Relaxed crystal structures

Cs2SnS3 (C2/m), relaxed in r2SCAN:
{"group": "C2/m", "cell": {"a": 14.455, "b": 7.349, "c": 10.315, "beta": 125.41}, "sites": [["Cs", "4i", 0.8102, 0, 0.1882], ["Cs", "4i", 0.5796, 0, 0.3603], ["Sn", "4i", 0.1216, 0, 0.1875], ["S", "4i", 0.2981, 0, 0.2259], ["S", "4i", 0.1161, 0, 0.4099], ["S", "4g", 0, 0.2464, 0]]}

Cs2SnS2 (C2/m), relaxed in r2SCAN:
{"group": "C2/m", "cell": {"a": 13.52, "b": 7.334, "c": 10.108, "beta": 122.89}, "sites": [["Cs", "4i", 0.781, 0, 0.133], ["Cs", "4i", 0.5785, 0, 0.3426], ["Sn", "4i", 0.1072, 0, 0.2115], ["S", "4i", 0.3034, 0, 0.2538], ["S", "4g", 0, 0.2478, 0]]}

Cs4Sn2S5 (Cm), relaxed in r2SCAN:
{"group": "Cm", "cell": {"a": 14.146, "b": 7.333, "c": 10.246, "beta": 125.1}, "sites": [["Cs", "2a", 0.8, 0, 0.175], ["Cs", "2a", 0.2107, 0, 0.8468], ["Cs", "2a", 0.5762, 0, 0.3704], ["Cs", "2a", 0.4238, 0, 0.6672], ["Sn", "2a", 0.1141, 0, 0.1991], ["Sn", "2a", 0.8774, 0, 0.7978], ["S", "2a", 0.3006, 0, 0.2537], ["S", "2a", 0.1141, 0, 0.4296], ["S", "2a", 0.6997, 0, 0.7813], ["S", "4b", -0.0022, 0.2484, 0.0169]]}

SnS2 (I-4), relaxed in r2SCAN:
{"group": "I-4", "cell": {"a": 8.977, "c": 15.522}, "sites": [["Sn", "2c", 0, 0.5, 0.25], ["Sn", "8g", 0.0833, 0.1927, 0.0846], ["S", "8g", 0.1976, 0.3871, 0.1681], ["S", "8g", 0.2944, 0.1199, -0.002], ["S", "4e", 0, 0, 0.1815]]}

Fr4Sn2S5 (Cm), relaxed in r2SCAN:
{"group": "Cm", "cell": {"a": 14.246, "b": 7.445, "c": 10.406, "beta": 124.81}, "sites": [["Fr", "2a", 0.8, 0, 0.175], ["Fr", "2a", 0.2117, 0, 0.8493], ["Fr", "2a", 0.5805, 0, 0.3725], ["Fr", "2a", 0.426, 0, 0.6695], ["Sn", "2a", 0.1158, 0, 0.2004], ["Sn", "2a", 0.8837, 0, 0.8045], ["S", "2a", 0.3013, 0, 0.2555], ["S", "2a", 0.1145, 0, 0.4263], ["S", "2a", 0.7056, 0, 0.7836], ["S", "4b", 0.0011, 0.2443, 0.0202]]}

Cs2Sn2S3 (I-4), relaxed in r2SCAN:
{"group": "I-4", "cell": {"a": 8.42, "c": 15.512}, "sites": [["Cs", "8g", 0.3656, 0.2415, 0.1472], ["Sn", "8g", 0.2463, 0.1032, -0.1009], ["S", "8g", 0.313, -0.1088, 0.0127], ["S", "4e", 0, 0, 0.1816]]}

Fr4Sn2S5 (P-1), relaxed in r2SCAN:
{"group": "P-1", "cell": {"a": 8.014, "b": 14.932, "c": 10.364, "alpha": 89.97, "beta": 120.1, "gamma": 117.45}, "sites": [["Fr", "2i", 0.5913, 0.6482, 0.1511], ["Fr", "2i", 0.4184, 0.8507, 0.8278], ["Fr", "2i", 0.1402, 0.5421, 0.345], ["Fr", "2i", 0.8355, 0.9675, 0.6419], ["Sn", "2i", 0.2272, 0.8068, 0.1753], ["Sn", "2i", 0.7685, 0.6915, 0.7795], ["S", "2i", 0.598, 0.9019, 0.2306], ["S", "2i", 0.2161, 0.8008, 0.3993], ["S", "2i", 0.411, 0.5967, 0.7576], ["S", "2i", -0.0072, 0.8699, -0.0038], ["S", "2i", 0.0085, 0.6298, -0.0038]]}

Fr4Sn2S5 (Cmc21), relaxed in r2SCAN:
{"group": "Cmc2_1", "cell": {"a": 7.403, "b": 14.144, "c": 17.274}, "sites": [["Fr", "4a", 0, 0.0749, 0.079], ["Fr", "4a", 0, 0.6149, 0.919], ["Fr", "4a", 0, 0.7705, 0.1879], ["Fr", "4a", 0, 0.9101, 0.8447], ["Sn", "4a", 0, 0.3764, 0.1038], ["Sn", "4a", 0, 0.3126, 0.9072], ["S", "4a", 0, 0.5397, 0.1268], ["S", "4a", 0, 0.2764, 0.2133], ["S", "4a", 0, 0.1428, 0.8858], ["S", "8b", 0.2451, 0.3318, 0.0143]]}
